Relaxed structures: Au(111) on CaTiO3(001) (orthorhombic perovskite structure)

The metal film is strained to fit the substrate, and the learned potential PET-MAD placed it. DFT then relaxed the substrate's upper half and the film's two nearest planes, with the rest of the film rigid.

The substrate's slab alone (16 Ca, 48 O and 16 Ti atoms), relaxed in r2SCAN+rVV10:
80
Lattice="0 7.6078 0 -10.8694 0 0 0 0 30.4758" pbc="T T F"
O -6.352 0.058 5.5
O -0.917 0.058 5.5
O -6.352 3.744 5.5
O -0.917 3.744 5.5
O -8.32 5.705 5.979
O -2.886 5.705 5.979
Ca -10.681 5.705 6.199
Ca -5.246 5.705 6.199
Ca -10.643 1.901 6.401
O -8.278 1.901 6.447
Ca -5.208 1.901 6.401
O -2.844 1.901 6.447
Ti -7.839 3.855 6.432
Ti -2.404 3.855 6.432
Ti -7.839 7.555 6.432
Ti -2.404 7.555 6.432
O -9.748 3.99 7.495
O -4.314 3.99 7.495
O -9.749 7.42 7.495
O -4.314 7.42 7.495
O -7.075 4.058 8.058
O -1.641 4.058 8.058
O -7.075 7.353 8.058
O -1.641 7.353 8.058
O -5.572 1.902 8.684
O -0.138 1.902 8.684
Ti -10.73 0.014 9.054
Ti -5.295 0.014 9.054
Ca -7.897 1.901 9.134
Ca -2.463 1.901 9.134
Ti -10.73 3.789 9.054
Ti -5.295 3.789 9.054
Ca -8.301 5.705 9.132
Ca -2.866 5.705 9.132
O -10.742 5.705 9.452
O -5.307 5.705 9.452
O -9.291 0.308 10.22
O -3.856 0.308 10.22
O -9.291 3.496 10.22
O -3.856 3.496 10.22
O -6.564 0.302 10.692
O -1.129 0.302 10.692
O -6.564 3.501 10.691
O -1.129 3.501 10.691
O -8.033 5.705 11.433
O -2.599 5.705 11.433
Ti -8.015 0.012 11.841
Ti -2.58 0.012 11.841
Ca -10.615 1.902 11.76
Ca -5.18 1.902 11.76
Ti -8.015 3.791 11.841
Ti -2.58 3.791 11.841
Ca -5.58 5.705 11.75
Ca -0.146 5.705 11.75
O -8.293 1.902 12.206
O -2.859 1.902 12.206
O -9.799 4.058 12.832
O -4.364 4.058 12.832
O -9.799 7.354 12.832
O -4.364 7.354 12.832
O -7.042 3.993 13.403
O -1.607 3.993 13.403
O -7.042 7.418 13.403
O -1.608 7.418 13.403
O -5.567 1.902 14.44
O -0.132 1.902 14.44
Ca -7.933 1.902 14.491
Ca -2.498 1.902 14.491
Ti -10.563 3.856 14.458
Ti -5.128 3.856 14.458
Ti -10.563 7.555 14.458
Ti -5.128 7.555 14.458
Ca -7.97 5.705 14.703
Ca -2.535 5.705 14.703
O -5.608 5.705 14.914
O -0.173 5.705 14.914
O -9.078 0.06 15.393
O -3.643 0.06 15.393
O -9.078 3.743 15.393
O -3.643 3.743 15.393

The strained film alone (44 Au atoms), relaxed in r2SCAN+rVV10:
44
Lattice="0 7.6078 0 -10.8694 0 0 0 0 30.4758" pbc="T T F"
Au -0.284 0.321 17.699
Au -3.248 1.013 17.699
Au -6.213 1.704 17.699
Au -9.177 2.396 17.699
Au -1.272 3.087 17.699
Au -4.237 3.779 17.699
Au -7.201 4.471 17.699
Au -10.165 5.162 17.699
Au -2.26 5.854 17.699
Au -5.225 6.545 17.699
Au -8.189 7.237 17.699
Au -4.911 0.614 20.028
Au -7.875 1.305 20.028
Au -10.839 1.997 20.028
Au -2.934 2.688 20.028
Au -5.899 3.38 20.028
Au -8.863 4.072 20.028
Au -0.958 4.763 20.028
Au -3.923 5.455 20.028
Au -6.887 6.147 20.028
Au -9.851 6.838 20.028
Au -1.946 7.53 20.028
Au -6.571 0.205 22.321
Au -9.535 0.897 22.321
Au -1.63 1.589 22.321
Au -4.594 2.28 22.321
Au -7.559 2.972 22.321
Au -10.523 3.663 22.321
Au -2.618 4.355 22.321
Au -5.582 5.047 22.321
Au -8.547 5.738 22.321
Au -0.642 6.43 22.321
Au -3.606 7.122 22.321
Au -0.312 0.436 24.688
Au -3.277 1.128 24.688
Au -6.241 1.819 24.688
Au -9.206 2.511 24.688
Au -1.301 3.202 24.688
Au -4.265 3.894 24.688
Au -7.229 4.586 24.688
Au -10.194 5.277 24.688
Au -2.289 5.969 24.688
Au -5.253 6.66 24.688
Au -8.217 7.352 24.688
